Relaxed structures from a DFT study of an O vacancy near the interface of amorphous Al2O3 on amorphous InGaZnO4

They can include metastable forms and reference structures, such as a clean host or a free molecule. Learned potentials proposed many of the starting structures, and made any amorphous part.

A periodic cell (Al52Ga20In20O157Zn20, charge +1, net moment 1 μB), relaxed in r2SCAN:
269
Lattice="11 0 0 0 11 0 0 0 25.6374" pbc="T T T"
O 7.573 9.504 0.225
O 0.259 9.914 0.243
Ga 8.274 3.752 0.281
In 2.58 3.948 0.504
Zn 6.861 0.255 0.614
Zn 3.566 0.52 0.671
O 5.7 7.211 0.656
Ga 5.701 5.322 1.059
O 8.989 5.295 1.105
In 10.947 6.135 1.119
In 3.575 7.535 1.093
O 1.381 7.707 1.13
In 9.394 9.094 1.089
O 5.85 3.232 1.162
O 3.846 5.399 1.333
O 3.044 2.189 1.646
O 9.03 2.636 1.567
Zn 10.938 2.875 1.624
O 3.319 9.79 1.596
O 0.384 0.957 1.747
Zn 1.45 9.636 1.837
O 5.628 0.309 2.167
O 0.913 4.441 2.187
Ga 5.726 2.084 2.536
O 9.689 7.503 2.53
O 8.809 10.494 2.623
O 6.445 5.575 2.843
Zn 8.483 5.817 2.946
Ga 10.38 0.295 3.126
O 4.359 7.754 3.107
Ga 2.83 1.996 3.444
Zn 8.717 2.819 3.432
In 4.384 9.937 3.43
O 0.437 9.714 3.525
O 1.125 6.721 3.753
O 7.053 1.986 3.854
O 4.567 2.714 3.863
Zn 5.038 4.708 3.906
Ga 1.403 4.885 3.923
Ga 10.767 7.954 3.968
O 2.969 0.349 4.211
O 9.373 4.418 4.32
Zn 2.939 7.186 4.312
In 6.113 7.388 4.276
O 9.962 1.495 4.431
O 6.154 9.467 4.428
In 7.6 10.953 4.437
O 1.664 2.988 4.463
O 3.247 5.229 4.475
O 8.021 6.932 4.958
Zn 1.65 10.113 5.023
O 3.095 8.858 5.237
Zn 10.786 3.103 5.328
Ga 5.723 2.387 5.462
O 6.143 4.215 5.514
O 10.722 8.072 5.769
O 8.955 10.181 5.833
In 8.217 5.046 5.931
O 0.894 4.82 5.952
O 6.575 0.911 6.122
O 5.189 6.829 6.127
In 2.854 4.046 6.189
O 4.052 2.296 6.474
Zn 0.288 6.47 6.712
In 8.774 8.263 6.702
O 1.073 10.697 6.802
Zn 2.948 0.685 6.987
In 4.046 8.29 7.005
In 10.004 0.472 7.069
O 10.175 2.583 7.104
Zn 5.661 5.339 7.351
O 9.391 6.259 7.387
O 1.853 7.553 7.612
O 7.467 4.324 7.741
O 4.168 10.332 7.689
O 3.914 4.58 7.904
O 7.043 8.816 7.855
Ga 0.985 9.188 7.945
In 6.293 10.831 7.891
O 8.334 0.457 8.446
O 2.484 1.921 8.529
Ga 4.171 2.801 8.469
O 10.227 8.941 8.491
In 7.919 2.529 8.634
O 5.8 1.891 8.699
In 0.25 3.079 8.864
Zn 8.531 5.469 9.021
O 4.334 8.035 9.11
O 10.826 1.008 9.278
O 6.07 5.903 9.294
Zn 2.229 6.94 9.382
O 1.985 9.783 9.422
O 9.385 3.773 9.685
In 6.446 7.98 9.662
Ga 3.833 9.718 9.703
Zn 1.646 0.619 9.803
O 1.555 4.148 10.024
Ga 10.023 7.968 10.088
O 5.567 10.392 10.072
O 8.383 7.046 10.236
O 4.378 3.385 10.363
Ga 4.8 5.207 10.404
O 0.472 6.903 10.38
In 9.293 0.2 10.463
Zn 5.829 1.458 10.617
O 7.8 1.725 10.714
O 3.265 6.276 10.79
Ga 2.703 3.166 11.181
O 9.726 9.354 11.312
O 2.064 1.484 11.46
In 1.048 5.404 11.742
O 3.514 9.305 11.683
In 9.106 2.997 11.75
Zn 7.606 6.376 12.04
Ga 4.301 7.41 11.966
O 5.998 8.343 12.016
O 5.455 5.822 12.073
O 5.112 1.196 12.344
O 10.963 3.609 12.33
Zn 5.244 10.267 12.274
O 10.062 0.99 12.377
O 8.131 4.638 12.496
O 2.688 4.242 12.651
Ga 0.861 1.267 12.836
Ga 9.833 8.972 13.135
Ga 2.331 9.103 13.2
O 8.375 7.764 13.308
O 3.259 7.385 13.443
O 0.571 8.284 13.403
Zn 4.318 4.795 13.456
Ga 5.962 1.984 13.714
O 7.83 2.174 13.745
O 0.305 5.659 13.679
O 1.571 10.771 13.691
Ga 6.75 8.42 13.861
O 5.873 3.79 14.036
Al 0.005 3.969 14.141
Al 7.715 4.079 14.112
O 6.336 10.19 14.065
O 0.658 2.266 14.355
O 9.55 10.012 14.621
Al 0.585 7.025 14.679
In 9.355 1.119 14.816
O 9.37 3.77 14.915
O 3.102 9.266 15.016
O 7.441 5.615 15.057
O 5.7 7.614 15.234
O 4.113 5.704 15.299
Al 3.626 7.536 15.285
O 5.361 1.44 15.408
Al 1.918 10.49 15.462
O 3.065 3.372 15.738
O 1.973 6.766 15.67
O 10.21 7.312 15.718
Al 6.226 10.922 15.682
Al 5.799 5.731 15.837
O 0.708 4.241 15.921
Al 2.458 5.037 16.025
Al 1.373 2.495 16.055
Al 8.634 6.537 16.056
O 7.86 0.33 16.243
Al 9.819 9.056 16.186
O 2.232 0.985 16.253
O 8.129 8.293 16.297
O 0.52 9.719 16.291
Al 4.594 2.768 16.384
O 10.494 1.89 16.57
Al 9.711 3.555 16.725
O 5.708 4.136 16.772
O 5.526 9.756 16.782
Al 6.49 8.23 16.946
O 8.9 5.172 17.199
O 8.015 2.844 17.284
O 3.923 7.691 17.257
O 6.626 6.409 17.383
Al 7.228 4.379 17.645
O 2.767 10.217 17.738
Al 7.869 1.175 17.798
O 2.492 5.22 17.798
Al 4.192 9.326 17.849
O 4.275 1.97 17.908
O 1.535 2.603 18.012
Al 1.038 9.639 17.996
Al 2.636 1.072 18.116
Al 2.701 6.889 18.299
O 10.13 9.14 18.372
O 10.316 3.551 18.495
O 1.349 7.992 18.494
O 6.447 0.546 18.631
Al 10.865 1.805 18.609
Al 1.153 4.317 18.642
O 6.729 8.522 18.713
O 0.842 0.222 18.793
O 9.291 0.851 18.776
O 0.121 5.779 18.849
Al 9.453 5.095 19.196
Al 7.194 6.817 19.168
Al 10.696 7.475 19.208
O 7.457 4.8 19.345
O 8.942 6.888 19.293
Al 5.095 1.552 19.457
O 4.545 9.365 19.634
Al 9.47 10.306 19.602
Al 6.364 9.994 19.792
O 3.316 0.938 19.877
O 3.425 6.762 19.913
O 1.868 4.256 20.33
O 0.442 1.934 20.412
O 5.979 2.841 20.425
O 5.926 6.424 20.357
O 7.991 10.173 20.481
Al 0.965 0.214 20.682
Al 4.819 7.793 20.74
Al 6.135 4.657 20.795
O 2.068 9.779 20.826
O 5.554 0.391 20.866
O 9.761 4.757 20.919
O 0.109 7.517 20.942
Al 3.741 10.518 20.919
Al 2.928 5.502 21.043
O 10.45 10.347 21.027
Al 1.278 3.01 21.465
O 6.18 8.815 21.459
O 4.356 4.604 21.625
Al 6.588 1.7 21.799
Al 0.032 5.829 21.785
Al 1.655 8.198 21.752
O 3.59 8.226 22.01
O 1.792 6.295 22.137
Al 7.587 9.638 22.118
O 8.262 2.365 22.226
O 7.189 4.882 22.294
Al 8.878 4.216 22.376
O 0.982 0.487 22.5
O 2.67 2.479 22.503
O 0.391 3.974 22.619
O 3.842 10.944 22.727
Al 10.598 10.253 22.837
Al 4.119 3.402 22.91
O 6.98 0.128 22.982
O 9.053 9.098 22.969
O 5.601 2.453 23.096
O 9.777 5.977 23.07
Al 2.448 0.864 23.296
O 0.754 8.87 23.26
O 5.02 6.447 23.614
Al 4.132 7.912 23.638
Al 6.581 5.782 23.703
Al 5.331 10.834 23.691
Al 8.69 1.726 23.845
Al 9.271 7.492 23.759
O 9.989 0.537 24.162
O 9.3 3.558 24.195
O 7.575 7.191 24.193
O 5.351 9.139 24.239
Al 0.094 3.919 24.321
O 4.05 3.504 24.68
O 2.818 8.059 24.77
O 2.135 0.532 24.959
Al 5.697 2.659 24.992
Al 1.034 8.408 25.005
O 7.476 1.961 25.141
O 6.694 4.634 25.092
O 5.157 0.838 25.151
O 1.003 5.129 25.204
O 10.254 7.676 25.229
Al 6.552 8.247 25.198
O 0.554 2.567 25.348
Al 0.429 0.738 25.5

A periodic cell (Al52Ga20In20O157Zn20, charge +1, net moment 1 μB), relaxed in r2SCAN:
269
Lattice="11 0 0 0 11 0 0 0 25.6374" pbc="T T T"
O 7.554 9.49 0.216
O 0.261 9.919 0.233
Ga 8.29 3.748 0.31
In 2.557 3.939 0.517
Zn 6.948 0.261 0.716
Zn 3.533 0.561 0.68
O 5.678 7.209 0.677
In 9.387 9.094 1.039
Ga 5.679 5.312 1.058
O 8.949 5.329 1.085
In 3.547 7.504 1.11
O 1.37 7.722 1.147
O 5.83 3.232 1.176
In 10.923 6.144 1.152
O 3.827 5.376 1.344
O 9.056 2.667 1.633
O 0.371 0.966 1.746
O 3.05 2.187 1.704
Zn 10.965 2.897 1.65
O 3.27 9.912 1.704
Zn 1.403 9.635 1.85
O 0.896 4.488 2.201
O 5.807 0.311 2.393
O 8.729 10.617 2.446
O 9.611 7.548 2.522
Ga 5.763 2.142 2.582
O 6.362 5.577 2.849
Zn 8.415 5.815 2.935
Ga 10.299 0.318 3.078
O 4.218 7.737 3.114
Ga 2.821 2.038 3.502
Zn 8.841 2.895 3.529
O 0.336 9.738 3.51
In 4.191 9.928 3.571
O 1.012 6.742 3.779
O 7.118 2.141 3.874
O 4.569 2.724 3.907
Zn 4.912 4.745 3.934
Ga 1.268 4.896 3.998
Ga 10.657 7.98 3.988
In 7.309 10.929 4.142
In 6.005 7.359 4.233
O 9.331 4.582 4.258
O 1.594 3.032 4.394
Zn 2.834 7.153 4.351
O 2.908 0.479 4.502
O 10.059 1.466 4.499
O 5.944 9.416 4.516
O 3.145 5.217 4.592
O 7.885 6.928 4.982
Zn 1.467 10.161 5.063
O 2.915 8.901 5.181
Ga 5.797 2.494 5.443
O 8.705 10.046 5.444
O 6.135 4.332 5.495
Zn 0.128 2.886 5.687
O 10.578 8.119 5.794
In 8.221 5.015 5.946
O 6.464 0.877 5.962
O 0.78 4.878 5.96
O 5.025 6.954 6.087
In 2.739 4.103 6.407
In 9.707 0.493 6.493
O 4.227 2.462 6.635
In 8.571 8.251 6.588
Zn 2.873 0.935 6.741
Zn 0.171 6.518 6.734
O 0.715 10.707 6.756
In 3.892 8.43 6.962
O 9.782 2.564 7.08
O 1.617 2.442 7.226
Zn 5.674 5.596 7.303
O 9.28 6.301 7.402
O 1.708 7.665 7.597
O 3.972 10.528 7.645
In 6.198 10.856 7.744
O 7.352 4.324 7.768
O 6.942 8.848 7.818
Ga 0.774 9.27 7.92
O 3.998 4.76 7.965
O 8.332 0.387 8.137
Ga 4.721 3.094 8.355
In 8.106 2.511 8.541
O 6.032 1.872 8.694
O 10.079 9.022 8.655
In 0.228 3.001 8.775
Zn 8.441 5.468 9.04
O 4.221 8.144 9.038
O 6.047 6.05 9.269
Zn 2.23 7.18 9.395
O 1.886 9.777 9.397
O 10.789 1.127 9.619
Ga 3.768 9.834 9.648
O 9.42 3.797 9.656
In 6.397 8.1 9.692
O 1.658 3.936 9.947
O 5.559 10.396 9.945
In 9.213 10.847 9.99
O 4.493 3.398 10.239
Ga 10.014 7.877 10.165
Zn 1.333 0.324 10.26
Ga 4.767 5.279 10.342
O 0.482 6.829 10.341
O 8.345 7.05 10.265
Zn 6.048 1.316 10.601
O 8.003 1.49 10.607
O 3.248 6.341 10.753
Ga 2.841 3.051 11.106
O 9.831 9.359 11.326
O 2.19 1.392 11.532
In 1.146 5.287 11.626
In 9.216 2.795 11.723
O 3.459 9.377 11.66
Ga 4.295 7.441 11.947
O 5.477 5.867 12.014
Zn 7.638 6.268 12.023
O 5.942 8.434 11.98
O 5.169 1.233 12.275
O 0.006 3.595 12.284
O 8.172 4.504 12.396
Zn 5.14 10.307 12.353
O 2.85 4.21 12.495
O 10.16 1.025 12.755
Ga 0.979 1.312 12.985
Ga 9.849 8.972 13.143
O 8.365 7.755 13.234
Ga 2.349 9.123 13.248
Zn 4.368 4.823 13.433
O 3.299 7.416 13.445
O 0.604 8.295 13.401
O 0.533 5.623 13.628
Ga 5.958 2.012 13.703
O 7.814 2.151 13.743
Ga 6.755 8.424 13.804
O 1.648 10.785 13.797
O 5.91 3.82 14.01
Al 0.093 3.981 14.096
Al 7.784 4.037 14.053
O 6.313 10.188 14.053
O 1.05 2.498 14.329
Al 0.666 7.002 14.638
O 9.541 9.931 14.656
In 9.347 1.055 14.789
O 9.457 3.766 14.845
O 7.505 5.583 15.011
O 3.181 9.261 15.047
O 5.762 7.606 15.214
O 4.162 5.708 15.288
Al 3.69 7.531 15.297
O 5.349 1.438 15.386
O 10.259 7.255 15.648
Al 2.007 10.468 15.566
O 2.025 6.785 15.686
Al 6.223 10.921 15.669
O 3.117 3.415 15.817
Al 5.861 5.693 15.803
O 0.706 4.273 16.029
Al 8.685 6.497 16.03
Al 1.455 2.525 16.079
Al 2.49 5.063 16.063
O 7.856 0.316 16.224
Al 9.881 8.989 16.169
O 2.297 1.001 16.29
O 8.205 8.239 16.338
O 0.565 9.679 16.319
Al 4.631 2.761 16.409
O 10.572 1.875 16.471
Al 9.826 3.562 16.669
O 5.774 4.108 16.752
O 5.569 9.741 16.784
Al 6.546 8.211 16.935
O 8.092 2.814 17.244
O 8.95 5.146 17.179
O 3.977 7.673 17.276
O 6.663 6.385 17.359
Al 7.297 4.336 17.619
O 2.798 10.187 17.712
Al 7.912 1.157 17.778
O 2.539 5.228 17.835
O 4.326 1.954 17.93
Al 4.239 9.31 17.855
O 1.574 2.59 18.043
Al 1.063 9.609 18.03
Al 2.676 1.061 18.137
Al 2.756 6.888 18.331
O 10.181 9.107 18.416
O 10.349 3.52 18.485
O 1.393 7.97 18.537
O 6.499 0.536 18.646
Al 10.911 1.79 18.62
Al 1.182 4.313 18.635
O 9.345 0.816 18.743
O 6.762 8.5 18.712
O 0.895 0.207 18.808
O 0.142 5.758 18.863
Al 7.221 6.785 19.148
Al 9.481 5.059 19.196
Al 10.719 7.449 19.23
O 7.486 4.759 19.328
O 8.966 6.852 19.303
Al 5.139 1.527 19.474
O 4.578 9.349 19.643
Al 9.497 10.287 19.611
Al 6.402 9.972 19.794
O 3.359 0.91 19.889
O 3.466 6.75 19.948
O 1.886 4.252 20.342
O 0.465 1.917 20.428
O 5.961 6.398 20.352
O 6.001 2.818 20.459
O 8.021 10.167 20.498
Al 0.994 0.2 20.697
Al 6.163 4.635 20.793
Al 4.857 7.773 20.755
O 2.099 9.769 20.846
O 5.589 0.364 20.883
O 9.782 4.726 20.928
Al 3.781 10.496 20.946
O 0.127 7.496 20.964
O 10.476 10.335 21.038
Al 2.955 5.485 21.064
Al 1.294 3.006 21.472
O 6.216 8.789 21.468
O 4.383 4.586 21.65
Al 6.602 1.676 21.827
Al 0.057 5.806 21.796
Al 1.678 8.183 21.761
O 3.62 8.231 22.023
Al 7.604 9.633 22.135
O 1.821 6.287 22.156
O 8.27 2.355 22.252
O 7.2 4.867 22.304
Al 8.89 4.207 22.385
O 0.999 0.471 22.517
O 2.686 2.466 22.503
O 0.42 3.972 22.635
Al 10.617 10.241 22.846
O 3.876 10.947 22.762
Al 4.135 3.379 22.929
O 6.997 0.117 23.016
O 9.071 9.088 22.986
O 5.606 2.408 23.138
O 9.787 5.957 23.074
Al 2.465 0.858 23.302
O 0.776 8.86 23.268
O 5.026 6.444 23.641
Al 6.583 5.763 23.711
Al 4.139 7.913 23.655
Al 9.274 7.471 23.76
Al 5.356 10.839 23.754
Al 8.7 1.727 23.871
O 10.004 0.543 24.177
O 9.313 3.552 24.215
O 7.578 7.171 24.206
Al 0.101 3.939 24.334
O 5.352 9.133 24.255
O 4.042 3.468 24.703
O 2.83 8.072 24.801
O 2.138 0.544 24.966
Al 5.707 2.647 25.028
Al 1.037 8.404 25.011
O 6.681 4.611 25.1
O 7.502 1.962 25.188
O 0.995 5.154 25.221
O 10.264 7.668 25.226
Al 6.541 8.225 25.205
O 5.195 0.813 25.251
O 0.584 2.588 25.365
Al 0.429 0.751 25.502

A periodic cell (Al52Ga20In20O157Zn20, charge +2), relaxed in r2SCAN:
269
Lattice="11 0 0 0 11 0 0 0 25.6374" pbc="T T T"
O 7.561 9.467 0.234
O 0.268 9.899 0.245
Ga 8.308 3.72 0.308
In 2.576 3.92 0.517
Zn 6.941 0.237 0.702
Zn 3.539 0.544 0.672
O 5.692 7.193 0.694
In 9.396 9.072 1.044
Ga 5.698 5.295 1.059
O 8.968 5.301 1.09
In 10.937 6.122 1.143
In 3.561 7.478 1.112
O 5.847 3.214 1.186
O 1.384 7.701 1.159
O 3.845 5.351 1.367
O 9.072 2.643 1.642
Zn 10.982 2.88 1.647
O 3.066 2.168 1.711
O 3.28 9.908 1.719
O 0.391 0.948 1.755
Zn 1.417 9.618 1.85
O 0.903 4.472 2.215
O 5.827 0.288 2.41
O 9.623 7.523 2.534
O 8.75 10.583 2.477
Ga 5.782 2.12 2.586
O 6.382 5.568 2.859
Zn 8.433 5.787 2.928
Ga 10.319 0.301 3.082
O 4.238 7.727 3.119
Ga 2.84 2.019 3.505
Zn 8.856 2.877 3.53
O 0.354 9.718 3.518
In 4.214 9.915 3.571
O 1.032 6.727 3.808
O 7.135 2.122 3.885
O 4.589 2.703 3.915
Zn 4.926 4.725 3.921
Ga 1.293 4.881 4.001
Ga 10.673 7.963 3.99
In 6.022 7.347 4.234
In 7.329 10.909 4.152
O 9.333 4.563 4.272
O 1.627 3.019 4.411
Zn 2.856 7.14 4.352
O 2.929 0.467 4.521
O 10.081 1.444 4.512
O 5.955 9.405 4.543
O 3.167 5.202 4.599
O 7.889 6.921 5.01
Zn 1.484 10.142 5.06
O 2.933 8.887 5.188
Ga 5.822 2.477 5.445
O 6.143 4.321 5.501
O 8.713 10.031 5.473
Zn 0.142 2.867 5.683
O 10.588 8.101 5.799
O 6.508 0.873 5.985
O 0.798 4.854 5.972
In 8.225 5.005 5.951
O 5.043 6.947 6.091
In 2.759 4.067 6.396
In 9.727 0.474 6.505
O 4.255 2.436 6.642
In 8.591 8.235 6.603
Zn 2.902 0.913 6.723
Zn 0.184 6.498 6.719
O 0.731 10.683 6.754
In 3.913 8.422 6.96
O 9.805 2.541 7.086
O 1.643 2.413 7.229
Zn 5.677 5.576 7.296
O 9.293 6.283 7.41
O 1.723 7.652 7.598
O 4 10.51 7.639
O 7.369 4.296 7.769
O 6.975 8.832 7.845
In 6.225 10.838 7.754
Ga 0.795 9.255 7.923
O 4.009 4.736 7.954
O 8.36 0.364 8.158
Ga 4.746 3.079 8.355
In 8.126 2.489 8.547
O 6.054 1.857 8.708
O 10.102 9.012 8.658
In 0.248 2.986 8.771
Zn 8.453 5.444 9.045
O 4.248 8.12 9.026
O 6.059 6.021 9.262
Zn 2.239 7.139 9.382
O 1.919 9.769 9.388
O 10.838 1.095 9.579
O 9.438 3.775 9.655
In 6.402 8.067 9.698
Ga 3.796 9.798 9.659
O 1.663 3.939 9.938
O 5.589 10.37 9.925
In 9.262 10.851 10.008
O 4.496 3.385 10.231
Ga 10.019 7.863 10.162
Zn 1.38 0.316 10.256
Ga 4.779 5.259 10.345
O 0.485 6.814 10.331
O 8.349 7.039 10.256
Zn 6.074 1.284 10.606
O 8.029 1.468 10.608
O 3.266 6.333 10.74
Ga 2.844 3.055 11.102
O 9.821 9.342 11.319
O 2.211 1.391 11.525
In 1.138 5.277 11.63
O 3.481 9.373 11.646
In 9.221 2.779 11.745
Ga 4.314 7.419 11.947
O 5.489 5.848 12.01
Zn 7.652 6.261 12.034
O 5.962 8.413 11.953
O 5.188 1.21 12.266
O 0.02 3.574 12.283
O 8.184 4.497 12.387
Zn 5.143 10.287 12.38
O 2.858 4.218 12.485
O 10.178 0.994 12.729
Ga 0.993 1.298 12.98
Ga 9.863 8.97 13.147
O 8.378 7.751 13.222
Ga 2.359 9.108 13.246
Zn 4.373 4.803 13.445
O 3.309 7.409 13.433
O 0.612 8.283 13.386
O 0.517 5.618 13.618
Ga 5.977 1.996 13.695
O 7.835 2.137 13.715
Ga 6.776 8.409 13.813
O 1.669 10.773 13.785
O 5.926 3.803 13.993
Al 7.794 4.03 14.047
O 6.32 10.171 14.045
Al 0.105 3.97 14.103
O 1.061 2.482 14.32
Al 0.667 6.993 14.635
O 9.554 9.923 14.659
In 9.361 1.045 14.787
O 9.462 3.745 14.838
O 7.516 5.58 14.997
O 3.2 9.251 15.033
O 5.77 7.596 15.204
O 4.176 5.698 15.279
Al 3.701 7.521 15.296
O 5.361 1.425 15.372
O 10.266 7.248 15.65
Al 2.028 10.457 15.564
O 2.036 6.772 15.666
Al 6.231 10.909 15.667
O 3.131 3.407 15.804
Al 5.875 5.687 15.802
O 0.719 4.263 16.007
Al 8.691 6.488 16.033
Al 1.467 2.514 16.073
Al 2.499 5.052 16.058
O 7.863 0.308 16.215
Al 9.894 8.981 16.184
O 2.315 0.993 16.28
O 8.209 8.234 16.323
O 0.585 9.666 16.307
Al 4.643 2.75 16.402
O 10.584 1.863 16.459
Al 9.829 3.544 16.668
O 5.789 4.097 16.738
O 5.579 9.727 16.78
Al 6.558 8.202 16.937
O 8.102 2.798 17.241
O 8.957 5.129 17.171
O 3.985 7.66 17.27
O 6.678 6.377 17.351
Al 7.307 4.319 17.618
O 2.812 10.176 17.698
Al 7.922 1.141 17.775
O 2.546 5.217 17.828
O 4.342 1.944 17.923
Al 4.251 9.296 17.856
O 1.585 2.579 18.034
Al 1.079 9.597 18.019
Al 2.692 1.051 18.131
Al 2.768 6.875 18.332
O 10.187 9.094 18.39
O 10.36 3.505 18.48
O 1.404 7.959 18.533
O 6.51 0.521 18.643
Al 10.925 1.776 18.621
Al 1.196 4.298 18.638
O 9.358 0.799 18.735
O 6.773 8.487 18.712
O 0.91 0.191 18.802
O 0.155 5.742 18.861
Al 7.233 6.771 19.148
Al 9.493 5.046 19.194
Al 10.733 7.434 19.224
O 7.496 4.749 19.325
O 8.979 6.84 19.294
Al 5.153 1.517 19.471
O 4.589 9.336 19.643
Al 9.508 10.269 19.602
Al 6.414 9.96 19.795
O 3.376 0.898 19.881
O 3.477 6.735 19.947
O 1.901 4.235 20.343
O 0.479 1.9 20.424
O 5.974 6.387 20.355
O 6.013 2.808 20.459
O 8.034 10.152 20.496
Al 1.006 0.181 20.692
Al 6.176 4.624 20.797
Al 4.868 7.76 20.756
O 2.117 9.756 20.849
O 5.603 0.354 20.883
O 9.792 4.715 20.926
Al 3.796 10.489 20.942
O 0.14 7.483 20.96
O 10.49 10.311 21.029
Al 2.967 5.47 21.067
Al 1.306 2.988 21.472
O 6.224 8.779 21.471
O 4.396 4.576 21.66
Al 6.615 1.666 21.825
Al 0.066 5.794 21.792
Al 1.692 8.167 21.76
O 3.631 8.204 22.028
Al 7.618 9.618 22.133
O 1.828 6.269 22.157
O 8.284 2.34 22.253
O 7.214 4.851 22.308
Al 8.906 4.189 22.385
O 1.005 0.454 22.514
O 2.696 2.449 22.509
O 0.423 3.948 22.634
Al 10.629 10.221 22.84
O 3.889 10.931 22.762
Al 4.146 3.362 22.931
O 7.015 0.103 23.02
O 9.083 9.071 22.988
O 5.619 2.391 23.142
O 9.802 5.94 23.079
Al 2.473 0.837 23.299
O 0.788 8.843 23.271
Al 6.599 5.746 23.716
O 5.043 6.432 23.67
Al 4.152 7.898 23.661
Al 9.287 7.454 23.762
Al 5.369 10.825 23.75
Al 8.708 1.701 23.869
O 10.016 0.522 24.182
O 9.327 3.53 24.223
O 7.595 7.152 24.217
Al 0.115 3.915 24.333
O 5.364 9.12 24.262
O 4.058 3.452 24.709
O 2.844 8.058 24.812
O 2.144 0.518 24.965
Al 5.722 2.633 25.03
Al 1.05 8.388 25.013
O 6.696 4.592 25.108
O 7.514 1.943 25.194
O 1.013 5.129 25.226
O 10.277 7.649 25.232
Al 6.55 8.204 25.208
O 5.207 0.796 25.256
O 0.6 2.568 25.372
Al 0.437 0.731 25.5
